Relaxed structures from a DFT study of self-trapped holes (a peroxide at charge +2) in amorphous In-Zn oxide (In:Zn = 2:1)

They can include metastable forms and reference structures, such as a clean host or a free molecule. Learned potentials proposed many of the starting structures, and made any amorphous part.

A periodic cell (In48O96Zn24, charge +2), relaxed in r2SCAN:
168
Lattice="12.9793 0 0 0 12.9793 0 0 0 12.9793" pbc="T T T"
O 10.535 5.14 0.045
In 7.399 1.581 0.253
Zn 10.386 3.202 0.361
In 4.381 7.651 0.471
In 12.483 11.123 0.525
O 2.3 6.974 0.579
In 10.342 8.648 0.597
O 10.891 12.534 0.611
O 4.906 5.698 0.787
Zn 7.175 9.924 0.845
O 9.003 10.431 0.802
Zn 7.658 6.734 0.868
O 12.089 7.165 0.912
O 5.271 1.397 0.984
O 8.581 3.061 1
In 2.837 4.964 1.141
O 6.36 8.194 1.115
O 3.949 9.613 1.131
Zn 2.124 0.445 1.619
In 5.628 12.307 1.731
O 7.654 0.129 1.754
Zn 0.817 7.294 1.85
In 0.508 3.217 1.881
O 11.525 9.786 1.903
O 0.777 12.036 1.949
O 11.468 3.671 2.007
O 9.304 7.302 1.971
In 2.238 10.4 2.076
In 10.833 5.785 2.164
O 3.516 12.189 2.16
In 9.642 12.109 2.253
O 2.241 2.131 2.491
O 1.081 5.257 2.514
Zn 8.095 3.94 2.609
O 7.272 5.746 2.652
O 6.443 10.58 2.703
O 3.903 4.166 2.807
In 5.07 9.069 2.946
In 4.615 2.242 2.96
In 5.266 5.681 2.967
O 3.938 7.297 3.015
O 1.127 8.813 3.066
O 9.618 1.153 3.442
O 12.763 1.822 3.501
Zn 12.813 12.744 3.539
O 5.432 0.393 3.67
O 11.795 6.926 3.731
O 6.845 2.949 3.814
O 9.572 4.654 3.801
In 11.935 9.122 3.767
O 11.246 11.727 3.841
In 7.529 0.905 3.875
In 10.881 2.719 3.907
In 8.315 7.192 3.89
O 3.508 10.162 4.032
O 8.477 11.857 4.059
Zn 3.619 12.337 4.118
Zn 2.6 8.15 4.311
O 6.457 8.215 4.368
In 0.389 5.74 4.47
In 7.461 10.169 4.573
In 1.534 2.028 4.69
O 9.212 8.963 4.697
O 1.407 12.874 4.738
O 3.678 2.206 4.922
O 5.398 5.069 5.031
O 11.86 4.287 5.122
O 1.553 4.164 5.335
Zn 7.203 4.225 5.336
In 10.019 12.595 5.297
O 1.397 7.188 5.649
O 7.82 6.193 5.734
In 3.6 4.191 5.755
O 12.003 9.378 5.802
O 10.713 1.538 5.901
In 10.096 5.176 5.883
O 3.936 8.182 5.891
O 7.925 0.687 6.033
In 5.609 6.927 6.005
O 3.638 12.342 6.065
In 4.034 10.248 6.156
O 6.217 10.688 6.19
Zn 4.223 1.253 6.508
In 10.106 9.239 6.645
Zn 0.024 3.87 6.701
In 1.518 12.136 6.701
O 8.592 3.914 6.807
O 10.2 7.024 6.824
Zn 0.463 8.611 6.784
O 0.748 2.058 6.877
O 1.888 10.064 7.026
O 9.768 11.353 6.987
Zn 6.67 12.518 6.967
Zn 2.769 7.125 7.097
O 3.988 5.641 7.227
Zn 12.03 1.2 7.287
In 9.108 1.965 7.257
O 3.476 2.901 7.484
Zn 8.157 7.083 7.55
O 12.607 12.373 7.577
O 11.669 4.675 7.823
O 5.362 0.704 7.911
O 6.127 7.546 7.894
O 8.441 9.054 7.961
In 6.434 9.675 8.209
O 4.377 10.386 8.295
O 0.149 7.591 8.448
In 11.221 6.636 8.61
O 2.291 12.888 8.601
O 10.816 1.898 8.655
In 1.976 1.99 8.654
O 6.259 3.669 8.711
Zn 7.989 4.489 8.841
O 6.881 11.64 8.797
O 8.229 1.027 8.946
In 4.184 4.336 8.929
In 8.969 11.723 8.857
O 2.991 7.787 8.956
In 2.49 9.803 9.105
In 4.283 12.339 9.184
O 8.765 6.287 9.284
O 10.641 8.603 9.301
In 6.324 1.785 9.537
O 2.113 4.841 9.604
Zn 1.443 6.604 9.553
In 12.524 12.059 9.572
In 11.53 3.6 9.68
In 4.953 7.532 9.866
O 0.632 10.302 9.867
O 0.428 2.516 10.057
O 10.533 12.438 10.128
O 3.474 2.405 10.184
O 9.259 3.674 10.169
In 8.637 8.555 10.209
O 6.501 8.854 10.232
In 9.605 1.507 10.502
O 4.88 5.59 10.452
O 11.479 5.566 10.475
In 12.264 8.869 10.493
O 5.402 0.247 10.741
O 8.515 10.67 10.691
O 3.338 11.1 10.726
Zn 6.896 11.875 11.124
O 0.593 7.407 11.235
In 1.964 3.596 11.271
In 9.29 5.555 11.355
O 0.078 12.475 11.538
O 6.292 2.643 11.636
O 3.862 8.441 11.562
Zn 12.748 1.365 11.693
O 11.133 2.36 11.73
Zn 1.828 11.706 11.696
O 8.344 0.339 11.781
O 9.401 7.668 11.938
In 4.339 1.675 12.057
In 5.676 4.628 12.099
O 11.353 9.965 12.058
Zn 4.466 10.259 12.142
In 9.785 11.581 12.075
Zn 1.918 8.426 12.243
O 7.466 5.593 12.338
In 12.459 5.865 12.326
O 2.443 0.654 12.604
O 3.654 3.685 12.59
O 1.451 1.785 12.655
O 6.01 11.22 12.79
O 0.839 4.343 12.919
O 1.407 10.182 12.976

A periodic cell (In48O96Zn24, charge +2), relaxed in HSE06:
168
Lattice="12.9793 0 0 0 12.9793 0 0 0 12.9793" pbc="T T T"
O 10.546 5.108 0.045
O 1.387 10.19 0.004
In 7.394 1.582 0.222
Zn 10.386 3.167 0.352
In 4.405 7.65 0.451
O 2.331 6.965 0.571
In 12.467 11.107 0.587
O 10.891 12.514 0.608
In 10.327 8.652 0.658
O 4.905 5.705 0.761
Zn 7.696 6.768 0.804
Zn 7.177 9.956 0.823
O 9.016 10.441 0.85
O 12.092 7.14 0.91
O 5.256 1.39 0.965
O 8.575 3.042 0.981
In 2.858 4.963 1.113
O 6.374 8.21 1.086
O 3.943 9.598 1.114
Zn 2.131 0.435 1.62
O 7.645 0.156 1.738
In 5.637 12.326 1.701
Zn 0.84 7.236 1.828
In 0.523 3.232 1.9
O 11.55 9.757 1.945
O 11.485 3.663 2.001
O 9.334 7.28 2.011
O 0.788 12.021 1.974
In 2.257 10.399 2.063
O 3.529 12.176 2.144
In 10.835 5.759 2.16
In 9.627 12.172 2.257
O 2.236 2.119 2.5
O 1.13 5.236 2.525
Zn 8.098 3.933 2.594
O 7.268 5.747 2.624
O 3.935 4.15 2.746
O 6.416 10.601 2.687
In 4.588 2.234 2.95
In 5.274 5.666 2.943
In 5.076 9.07 2.912
O 3.974 7.292 3.01
O 1.182 8.784 3.026
O 9.58 1.22 3.435
O 12.777 1.881 3.529
Zn 12.811 12.786 3.549
O 5.43 0.416 3.642
O 11.86 6.875 3.699
In 12.072 9.006 3.722
O 6.845 2.966 3.82
O 9.587 4.639 3.801
O 11.198 11.853 3.798
In 7.516 0.935 3.875
In 10.883 2.741 3.916
In 8.265 7.2 3.855
O 3.534 10.155 4.029
O 8.445 11.891 4.047
Zn 3.673 12.315 4.098
Zn 2.651 8.147 4.305
O 6.439 8.241 4.348
In 0.428 5.713 4.478
In 7.421 10.211 4.553
In 1.539 2.046 4.717
O 9.122 8.966 4.666
O 1.373 12.914 4.774
O 3.679 2.225 4.933
O 5.377 5.104 5.024
O 11.849 4.329 5.147
Zn 7.201 4.251 5.322
In 9.981 12.631 5.286
O 1.572 4.166 5.359
O 1.425 7.193 5.62
O 7.838 6.213 5.706
O 12.018 9.316 5.73
In 3.615 4.19 5.79
O 10.701 1.554 5.904
In 10.07 5.195 5.889
O 3.962 8.21 5.909
O 7.956 0.692 6.028
In 5.629 6.956 5.976
O 3.63 12.331 6.035
In 4.068 10.265 6.167
O 6.247 10.699 6.224
Zn 4.214 1.238 6.518
In 10.094 9.218 6.493
Zn 12.964 3.883 6.721
In 1.527 12.135 6.695
O 8.585 3.936 6.812
Zn 0.475 8.609 6.772
O 0.725 2.093 6.903
O 10.173 7.044 6.865
O 9.847 11.3 6.914
O 1.901 10.075 7.033
Zn 2.791 7.139 7.085
Zn 6.77 12.549 7.069
O 3.992 5.651 7.238
Zn 12.02 1.185 7.277
In 9.101 1.986 7.26
O 3.477 2.902 7.503
Zn 8.177 7.121 7.583
O 12.634 12.377 7.583
O 11.624 4.687 7.85
O 6.188 7.596 7.837
O 5.359 0.673 7.919
O 8.534 9.167 8.033
In 6.452 9.696 8.221
O 4.398 10.424 8.312
O 0.155 7.566 8.41
In 11.244 6.647 8.634
O 2.301 12.928 8.56
O 10.809 1.87 8.662
In 1.954 2.015 8.658
O 6.2 3.718 8.743
In 9.098 11.284 8.838
O 7.039 11.632 8.836
O 8.141 1.222 8.937
In 4.153 4.365 8.943
Zn 7.963 4.477 8.874
O 2.997 7.816 8.951
In 2.49 9.822 9.097
In 4.236 12.37 9.197
O 8.684 6.318 9.346
In 6.258 1.829 9.53
O 10.624 8.494 9.498
O 2.117 4.86 9.627
Zn 1.446 6.627 9.563
In 12.498 12.028 9.552
In 11.476 3.59 9.689
O 0.604 10.272 9.835
In 4.936 7.543 9.859
O 0.412 2.559 10.055
O 10.489 12.316 10.065
O 3.44 2.403 10.192
O 9.268 3.692 10.167
O 6.488 8.829 10.204
In 8.592 8.443 10.322
In 9.573 1.434 10.433
O 4.864 5.62 10.459
O 11.475 5.556 10.489
In 12.271 8.88 10.582
O 5.374 0.26 10.722
O 3.298 11.106 10.716
O 8.533 10.549 10.78
Zn 6.932 11.897 11.061
In 1.946 3.599 11.273
O 0.599 7.408 11.25
In 9.284 5.507 11.382
O 0.058 12.483 11.483
O 6.261 2.642 11.641
O 3.873 8.451 11.562
Zn 12.734 1.372 11.657
O 11.074 2.297 11.695
Zn 1.791 11.71 11.704
O 8.35 0.311 11.77
In 4.321 1.68 12.055
In 5.662 4.628 12.081
O 9.269 7.619 12.106
O 11.353 9.947 12.129
Zn 4.467 10.275 12.126
In 9.781 11.556 12.094
O 7.46 5.536 12.338
In 12.452 5.849 12.325
Zn 1.937 8.427 12.258
O 2.411 0.68 12.606
O 1.434 1.774 12.644
O 3.642 3.688 12.57
O 6.015 11.239 12.756
O 0.843 4.353 12.924

A periodic cell (In48O96Zn24), relaxed in r2SCAN:
168
Lattice="12.9793 0 0 0 12.9793 0 0 0 12.9793" pbc="T T T"
O 10.571 5.142 0.044
O 0.949 1.952 0.158
In 7.413 1.594 0.291
Zn 10.379 3.219 0.401
In 12.52 11.119 0.47
In 4.301 7.678 0.571
In 10.298 8.673 0.577
O 10.912 12.541 0.594
O 4.783 5.699 0.76
O 2.188 7.097 0.753
O 12.032 7.285 0.774
Zn 7.147 9.926 0.84
O 8.98 10.444 0.769
Zn 7.616 6.737 0.869
O 5.35 1.416 1.014
O 8.589 3.07 1.08
In 2.722 4.987 1.116
O 6.329 8.197 1.115
Zn 2.078 0.542 1.219
O 3.992 9.693 1.153
O 7.694 0.112 1.77
In 0.445 3.064 1.82
In 5.608 12.323 1.764
O 9.276 7.333 1.925
Zn 0.624 7.55 1.895
O 11.492 9.838 1.869
O 0.795 12.08 1.866
In 2.292 10.527 2.039
O 11.376 3.676 2.108
In 10.871 5.863 2.134
In 9.653 12.067 2.221
O 3.521 12.303 2.283
O 1.052 4.99 2.491
O 2.255 1.953 2.592
O 7.208 5.734 2.62
Zn 8.194 4.033 2.678
O 6.475 10.591 2.712
O 3.873 4.107 2.765
In 4.366 2.102 2.859
In 5.212 5.618 2.951
O 3.958 7.308 3.007
In 5.115 9.07 2.971
O 1.13 9.043 3.095
O 9.723 1.025 3.441
O 12.781 1.74 3.504
O 12.135 7.032 3.463
Zn 12.889 12.699 3.481
O 5.516 0.489 3.691
O 9.571 5.205 3.849
In 11.968 9.36 3.786
In 7.593 0.907 3.877
In 10.948 2.596 3.935
In 8.36 7.081 3.916
O 11.369 11.617 3.917
O 3.556 10.14 4.044
O 8.562 11.781 4.046
O 7.343 2.994 4.065
Zn 3.506 12.353 4.172
Zn 2.593 8.202 4.27
In 0.455 5.663 4.38
O 6.5 8.18 4.361
In 7.519 10.107 4.56
In 1.548 1.975 4.69
O 9.25 8.881 4.722
O 1.397 12.814 4.786
O 3.682 2.18 4.955
O 5.371 5.032 5.025
O 11.844 4.233 5.079
In 10.07 12.52 5.312
O 1.553 4.125 5.361
Zn 7.205 4.265 5.479
O 1.446 7.137 5.563
In 3.607 4.141 5.79
O 12.004 9.304 5.834
O 10.729 1.497 5.907
In 10.143 5.119 5.946
O 7.71 6.191 5.853
O 3.94 8.148 5.882
O 8.004 0.591 6.037
In 5.605 6.904 6.011
In 4.071 10.221 6.131
O 3.633 12.315 6.091
O 6.254 10.641 6.156
Zn 4.239 1.222 6.515
Zn 0.056 3.858 6.69
Zn 0.505 8.534 6.726
In 10.115 9.158 6.682
In 1.504 12.08 6.737
O 0.752 2.036 6.892
O 8.652 3.917 6.911
O 10.207 6.959 6.864
Zn 6.693 12.462 6.942
O 1.9 10.008 6.99
O 9.805 11.278 6.997
Zn 2.774 7.086 7.079
In 9.106 1.934 7.25
Zn 12.037 1.201 7.315
O 3.966 5.588 7.258
O 3.476 2.851 7.52
Zn 8.115 7.02 7.612
O 12.593 12.373 7.6
O 11.695 4.612 7.822
O 5.382 0.645 7.889
O 6.068 7.529 7.93
O 8.437 8.981 7.975
In 6.432 9.636 8.208
O 4.39 10.349 8.241
O 0.244 7.448 8.338
In 11.313 6.597 8.599
O 2.271 12.852 8.62
O 10.8 1.895 8.656
In 1.96 1.965 8.691
O 6.233 3.631 8.69
O 6.941 11.589 8.738
O 8.229 1.007 8.943
Zn 7.956 4.46 8.893
In 9.011 11.716 8.853
In 4.131 4.288 8.984
O 3.007 7.722 8.965
In 2.482 9.729 9.071
In 4.274 12.283 9.171
O 10.675 8.542 9.273
O 8.668 6.273 9.356
In 6.309 1.752 9.521
Zn 1.488 6.506 9.557
In 12.605 12.129 9.613
In 11.553 3.549 9.724
O 2.07 4.71 9.664
O 0.587 10.283 9.725
In 4.956 7.504 9.922
O 0.396 2.38 10.118
O 10.565 12.451 10.134
O 3.447 2.333 10.219
O 9.238 3.665 10.196
In 8.631 8.524 10.194
O 6.494 8.853 10.252
O 11.455 5.536 10.448
In 9.573 1.507 10.508
O 4.879 5.545 10.473
In 12.257 8.918 10.491
O 3.351 10.945 10.618
O 5.467 0.174 10.665
O 8.54 10.655 10.675
O 0.608 7.447 11.149
Zn 6.913 11.841 11.131
In 1.883 3.411 11.389
In 9.251 5.534 11.389
O 6.278 2.594 11.634
O 3.86 8.39 11.62
O 0.16 12.445 11.577
Zn 1.986 11.734 11.749
O 8.346 0.333 11.804
O 11.059 2.348 11.754
O 9.372 7.653 11.923
Zn 12.626 1.274 11.953
O 11.329 9.982 12.033
In 4.346 1.528 12.067
In 5.601 4.559 12.148
Zn 4.452 10.278 12.143
In 9.788 11.599 12.061
In 12.463 5.941 12.259
Zn 1.904 8.401 12.252
O 7.42 5.527 12.383
O 3.065 0.046 12.62
O 3.614 3.553 12.657
O 0.943 4.618 12.79
O 6.021 11.222 12.795
O 1.415 10.153 12.956

A periodic cell (In48O96Zn24, charge +1, net moment 1 μB), relaxed in HSE06:
168
Lattice="12.9793 0 0 0 12.9793 0 0 0 12.9793" pbc="T T T"
O 10.561 5.134 0.051
In 7.391 1.632 0.27
O 0.908 1.817 0.349
Zn 10.384 3.21 0.399
In 12.494 11.151 0.482
In 4.266 7.684 0.573
In 10.291 8.682 0.586
O 10.871 12.525 0.607
O 4.754 5.717 0.73
O 2.152 7.077 0.743
O 12.007 7.271 0.748
Zn 7.61 6.778 0.846
Zn 7.136 9.943 0.829
O 8.974 10.455 0.789
O 5.312 1.421 0.98
O 8.586 3.065 1.069
In 2.705 4.981 1.101
O 6.294 8.221 1.091
O 3.952 9.698 1.141
Zn 2.109 0.553 1.261
In 5.613 12.352 1.724
O 7.665 0.168 1.769
In 0.427 3.063 1.908
O 9.275 7.345 1.935
Zn 0.582 7.569 1.886
O 11.543 9.8 1.852
O 0.787 12.077 1.882
In 2.259 10.518 2.021
O 11.371 3.673 2.13
In 10.844 5.866 2.132
In 9.604 12.125 2.214
O 3.46 12.352 2.182
O 1.085 4.95 2.506
O 2.283 1.92 2.626
O 7.184 5.756 2.599
Zn 8.15 4.042 2.651
O 3.891 4.108 2.705
O 6.439 10.625 2.687
In 4.403 2.14 2.874
In 5.194 5.641 2.918
In 5.099 9.093 2.94
O 3.951 7.334 2.974
O 1.137 9.053 3.099
O 12.156 7.005 3.426
O 9.694 1.07 3.463
Zn 12.889 12.716 3.506
O 12.798 1.773 3.568
O 5.469 0.47 3.651
O 9.539 5.216 3.847
In 11.987 9.405 3.772
In 7.566 0.932 3.879
In 8.327 7.092 3.897
O 11.345 11.643 3.902
In 10.952 2.604 3.966
O 7.218 3.001 4.004
O 3.581 10.23 4.004
O 8.534 11.809 4.029
Zn 3.55 12.374 4.127
Zn 2.591 8.208 4.256
O 6.478 8.207 4.322
In 0.451 5.665 4.375
In 7.483 10.134 4.528
In 1.562 1.982 4.748
O 9.18 8.895 4.716
O 1.396 12.842 4.809
O 3.689 2.22 4.953
O 5.337 5.08 4.984
O 11.815 4.261 5.097
In 10.04 12.53 5.299
O 1.545 4.138 5.359
Zn 7.185 4.283 5.437
O 1.441 7.147 5.554
In 3.597 4.178 5.774
O 7.691 6.208 5.839
O 3.943 8.203 5.832
O 11.963 9.287 5.795
O 10.73 1.474 5.923
In 10.113 5.158 5.936
O 7.999 0.625 6.022
In 5.604 6.943 5.971
In 4.083 10.262 6.111
O 6.26 10.658 6.148
O 3.651 12.342 6.061
Zn 4.232 1.248 6.528
In 10.067 9.17 6.626
Zn 0.035 3.886 6.704
Zn 0.481 8.557 6.706
In 1.538 12.107 6.745
O 0.751 2.072 6.926
O 8.655 3.909 6.868
O 10.18 6.98 6.878
Zn 6.702 12.487 6.942
Zn 2.802 7.135 7.05
O 1.895 10.04 6.985
O 9.808 11.291 6.989
O 3.991 5.632 7.213
Zn 12.046 1.192 7.328
In 9.121 1.941 7.254
O 3.476 2.893 7.502
Zn 8.095 7.052 7.622
O 12.65 12.388 7.642
O 5.4 0.676 7.89
O 11.689 4.645 7.851
O 6.06 7.576 7.885
O 8.453 9.024 8.002
In 6.434 9.658 8.198
O 4.392 10.386 8.224
O 0.197 7.503 8.331
In 11.291 6.619 8.611
O 2.349 12.903 8.581
O 10.82 1.909 8.674
In 1.984 1.983 8.689
O 6.252 3.644 8.694
O 6.937 11.608 8.738
In 8.998 11.672 8.849
O 8.238 1.041 8.945
In 4.191 4.337 8.913
Zn 7.984 4.46 8.892
O 3.014 7.792 8.933
In 2.483 9.787 9.049
In 4.311 12.302 9.153
O 8.645 6.283 9.366
O 10.654 8.509 9.372
In 6.325 1.773 9.517
Zn 1.474 6.61 9.52
O 2.131 4.836 9.552
In 12.534 12.066 9.623
In 11.534 3.577 9.733
O 0.592 10.273 9.769
In 4.939 7.531 9.9
O 10.526 12.427 10.122
O 3.463 2.415 10.189
O 0.464 2.496 10.154
O 9.254 3.671 10.212
In 8.611 8.528 10.221
O 6.478 8.856 10.223
O 4.884 5.575 10.439
In 9.596 1.504 10.505
O 11.446 5.554 10.464
In 12.253 8.909 10.529
O 3.355 10.987 10.615
O 5.44 0.226 10.67
O 8.513 10.665 10.691
Zn 6.91 11.896 11.143
In 1.978 3.64 11.24
O 0.596 7.435 11.164
In 9.247 5.55 11.398
O 0.142 12.487 11.538
O 6.253 2.636 11.635
O 3.844 8.389 11.619
O 11.098 2.345 11.74
Zn 1.942 11.72 11.714
O 8.343 0.365 11.806
Zn 12.751 1.366 11.864
In 4.326 1.606 12.038
O 9.293 7.668 11.974
O 11.322 10.004 12.043
In 5.606 4.611 12.117
Zn 4.456 10.254 12.122
In 9.767 11.594 12.068
In 12.454 5.909 12.271
Zn 1.886 8.409 12.257
O 7.423 5.526 12.386
O 2.926 0.172 12.56
O 3.588 3.604 12.615
O 0.903 4.52 12.774
O 5.994 11.246 12.787
O 1.386 10.178 12.95
